Relaxed surfaces of Y3Zn2Al (P-3m1)

Miller indices refer to the conventional cell with roughly a = 5.1 Å, c = 12.5 Å. A slab's termination, or an adsorbate's site, needn't be the most stable one. Unless it was free, the lattice is the bulk crystal's, which may come from another functional.

A (01-14) slab (6 Al, 18 Y and 12 Zn atoms), relaxed in RPBE:
36
Lattice="5.1362 0 0 0 21.7888 0 0 0 20.4687" pbc="T T F"
Al 2.568 3.647 7.631
Y 0 1.821 7.701
Y 0 5.433 7.707
Zn 2.568 7.217 7.725
Y 0 9.097 7.707
Zn 2.568 10.906 7.651
Y 0 12.729 7.694
Zn 2.568 14.628 7.729
Al 2.568 18.128 7.707
Y 0 16.351 7.755
Y 0 19.938 7.753
Zn 2.568 21.736 7.774
Y 2.568 9.115 10.143
Y 2.568 12.735 10.119
Y 2.568 1.807 10.213
Zn 0 3.63 10.234
Al 0 7.271 10.223
Zn 0 10.945 10.159
Zn 0 14.525 10.234
Al 0 21.778 10.245
Y 2.568 5.453 10.255
Y 2.568 16.314 10.35
Zn 0 18.104 10.31
Y 2.568 19.934 10.326
Zn 2.568 0.043 12.744
Zn 2.568 7.313 12.695
Y 0 9.111 12.715
Y 0 12.698 12.714
Zn 2.568 14.421 12.74
Y 0 1.828 12.762
Al 2.568 3.614 12.838
Y 0 5.44 12.768
Al 2.568 10.921 12.762
Y 0 16.32 12.775
Zn 2.568 18.143 12.818
Y 0 19.952 12.762

A (01-14) slab with N added as an adsorbate (6 Al, 1 N, 18 Y and 12 Zn atoms), relaxed in RPBE with the first 24 atoms held:
37
Lattice="5.1362 0 0 0 21.7888 0 0 0 20.4687" pbc="T T F"
Al 2.568 3.647 6.381
Zn 2.568 10.906 6.401
Y 0 12.729 6.444
Y 0 1.821 6.451
Y 0 5.433 6.457
Zn 2.568 7.217 6.475
Y 0 9.097 6.457
Zn 2.568 14.628 6.479
Y 0 16.351 6.505
Al 2.568 18.128 6.457
Y 0 19.938 6.503
Zn 2.568 21.736 6.524
Y 2.568 9.115 8.893
Zn 0 10.945 8.909
Y 2.568 12.735 8.869
Y 2.568 1.807 8.963
Zn 0 3.63 8.984
Y 2.568 5.453 9.005
Al 0 7.271 8.973
Zn 0 14.525 8.984
Al 0 21.778 8.995
Y 2.568 16.314 9.1
Zn 0 18.104 9.06
Y 2.568 19.934 9.076
Zn 2.642 7.38 11.392
Y 0.046 9.136 11.444
Zn 2.649 21.779 11.426
Al 2.841 3.614 11.46
Al 2.613 10.93 11.537
Y 0.027 12.702 11.464
Zn 2.594 14.415 11.478
Y 0.02 16.312 11.528
Y 0.041 19.935 11.496
Zn 2.605 18.135 11.57
Y 0.063 1.854 11.73
Y 0.05 5.418 11.74
N 4.382 3.634 12.55

A (01-14) slab with N added as an adsorbate (6 Al, 1 N, 18 Y and 12 Zn atoms), relaxed in RPBE with the first 24 atoms held:
37
Lattice="5.1362 0 0 0 21.7888 0 0 0 20.4687" pbc="T T F"
Al 2.568 3.647 6.381
Zn 2.568 10.906 6.401
Y 0 12.729 6.444
Y 0 1.821 6.451
Y 0 5.433 6.457
Zn 2.568 7.217 6.475
Y 0 9.097 6.457
Zn 2.568 14.628 6.479
Y 0 16.351 6.505
Al 2.568 18.128 6.457
Y 0 19.938 6.503
Zn 2.568 21.736 6.524
Y 2.568 9.115 8.893
Zn 0 10.945 8.909
Y 2.568 12.735 8.869
Y 2.568 1.807 8.963
Zn 0 3.63 8.984
Y 2.568 5.453 9.005
Al 0 7.271 8.973
Zn 0 14.525 8.984
Al 0 21.778 8.995
Y 2.568 16.314 9.1
Zn 0 18.104 9.06
Y 2.568 19.934 9.076
N 2.759 1.864 11.325
Y 5.019 1.839 11.503
Y 5.133 5.517 11.501
Zn 2.555 7.439 11.455
Y 5.128 9.15 11.472
Al 2.557 10.907 11.524
Y 5.13 12.692 11.474
Zn 2.562 14.422 11.47
Y 5.132 16.292 11.534
Y 5.131 19.894 11.505
Zn 2.51 21.652 11.467
Al 2.478 3.709 11.568
Zn 2.56 18.07 11.606

A (11-20) slab (6 Al, 18 Y and 12 Zn atoms), relaxed in RPBE:
36
Lattice="8.8961 0 0 0 12.5774 0 0 0 20.4362" pbc="T T F"
Al 7.423 4.17 7.602
Al 1.473 8.408 7.602
Y 7.406 1.035 7.711
Zn 1.455 2.144 7.721
Y 4.459 3.133 7.726
Y 1.473 5.264 7.68
Zn 4.448 6.289 7.738
Y 7.423 7.314 7.68
Y 4.437 9.445 7.726
Zn 7.441 10.434 7.721
Y 1.49 11.542 7.711
Zn 4.448 0 7.756
Zn 0 0 10.218
Y 2.933 1.041 10.218
Zn 5.916 2.032 10.218
Y 8.868 3.123 10.218
Al 2.939 4.198 10.218
Y 5.933 5.227 10.218
Zn 0 6.289 10.218
Y 2.963 7.35 10.218
Al 5.957 8.379 10.218
Y 0.029 9.454 10.218
Zn 2.98 10.545 10.218
Y 5.963 11.536 10.218
Zn 4.448 0 12.681
Y 7.406 1.035 12.725
Zn 1.455 2.144 12.715
Y 4.459 3.133 12.71
Zn 4.448 6.289 12.698
Y 4.437 9.445 12.71
Zn 7.441 10.434 12.715
Y 1.49 11.542 12.725
Al 7.423 4.17 12.834
Y 1.473 5.264 12.756
Y 7.423 7.314 12.756
Al 1.473 8.408 12.834

A (11-20) slab with N added as an adsorbate (6 Al, 1 N, 18 Y and 12 Zn atoms), relaxed in RPBE with the first 24 atoms held:
37
Lattice="8.8961 0 0 0 12.5774 0 0 0 20.4362" pbc="T T F"
Al 7.423 4.17 6.352
Y 1.473 5.264 6.43
Y 7.423 7.314 6.43
Al 1.473 8.408 6.352
Zn 4.448 0 6.506
Y 7.406 1.035 6.461
Zn 1.455 2.144 6.471
Y 4.459 3.133 6.476
Zn 4.448 6.289 6.488
Y 4.437 9.445 6.476
Zn 7.441 10.434 6.471
Y 1.49 11.542 6.461
Zn 0 0 8.968
Y 2.933 1.041 8.968
Zn 5.916 2.032 8.968
Y 8.868 3.123 8.968
Al 2.939 4.198 8.968
Y 5.933 5.227 8.968
Zn 0 6.289 8.968
Y 2.963 7.35 8.968
Al 5.957 8.379 8.968
Y 0.029 9.454 8.968
Zn 2.98 10.545 8.968
Y 5.963 11.536 8.968
Y 4.456 3.146 11.429
N 8.855 3.136 11.383
Y 4.436 9.446 11.449
Zn 4.498 0.007 11.461
Y 7.568 1.243 11.527
Zn 1.665 1.927 11.45
Y 1.315 5.008 11.545
Zn 4.297 6.315 11.473
Y 7.419 7.372 11.489
Zn 7.418 10.507 11.454
Y 1.491 11.419 11.477
Al 7.294 4.266 11.569
Al 1.521 8.267 11.58

A (11-20) slab with N added as an adsorbate (6 Al, 1 N, 18 Y and 12 Zn atoms), relaxed in RPBE with the first 24 atoms held:
37
Lattice="8.8961 0 0 0 12.5774 0 0 0 20.4362" pbc="T T F"
Al 7.423 4.17 6.352
Y 1.473 5.264 6.43
Y 7.423 7.314 6.43
Al 1.473 8.408 6.352
Zn 4.448 0 6.506
Y 7.406 1.035 6.461
Zn 1.455 2.144 6.471
Y 4.459 3.133 6.476
Zn 4.448 6.289 6.488
Y 4.437 9.445 6.476
Zn 7.441 10.434 6.471
Y 1.49 11.542 6.461
Zn 0 0 8.968
Y 2.933 1.041 8.968
Zn 5.916 2.032 8.968
Y 8.868 3.123 8.968
Al 2.939 4.198 8.968
Y 5.933 5.227 8.968
Zn 0 6.289 8.968
Y 2.963 7.35 8.968
Al 5.957 8.379 8.968
Y 0.029 9.454 8.968
Zn 2.98 10.545 8.968
Y 5.963 11.536 8.968
Zn 4.521 0.08 11.342
Zn 1.459 2.226 11.445
Zn 4.488 6.305 11.4
Zn 7.46 10.476 11.408
Y 7.416 1.08 11.472
Y 4.471 3.157 11.457
Y 1.464 5.345 11.479
Y 7.504 7.334 11.464
Al 7.428 4.194 11.593
Y 4.381 9.472 11.671
Y 1.554 11.515 11.686
Al 1.487 8.436 11.906
N 2.509 9.857 12.583

A (0001) slab (4 Al, 12 Y and 8 Zn atoms), relaxed in r2SCAN+rVV10:
24
Lattice="5.049 0 0 0 8.7451 0 0 0 27.6628" pbc="T T F"
Zn 0 8.735 8.079
Y 2.525 7.226 8.641
Y 0 2.937 8.685
Al 2.525 1.408 9.556
Al 0 5.869 9.634
Y 2.525 4.321 10.753
Y 0 0.042 10.88
Zn 2.525 7.255 11.743
Zn 0 2.936 11.761
Y 2.525 1.447 12.871
Y 0 5.842 12.878
Zn 2.525 4.38 13.778
Zn 0 8.737 13.885
Y 0 2.926 14.791
Y 2.525 7.276 14.785
Zn 2.525 1.436 15.901
Zn 0 5.862 15.92
Y 2.525 4.331 16.783
Y 0 0.052 16.909
Al 2.525 7.249 18.029
Al 0 2.964 18.107
Y 2.525 1.436 18.978
Y 0 5.892 19.022
Zn 2.525 4.383 19.583
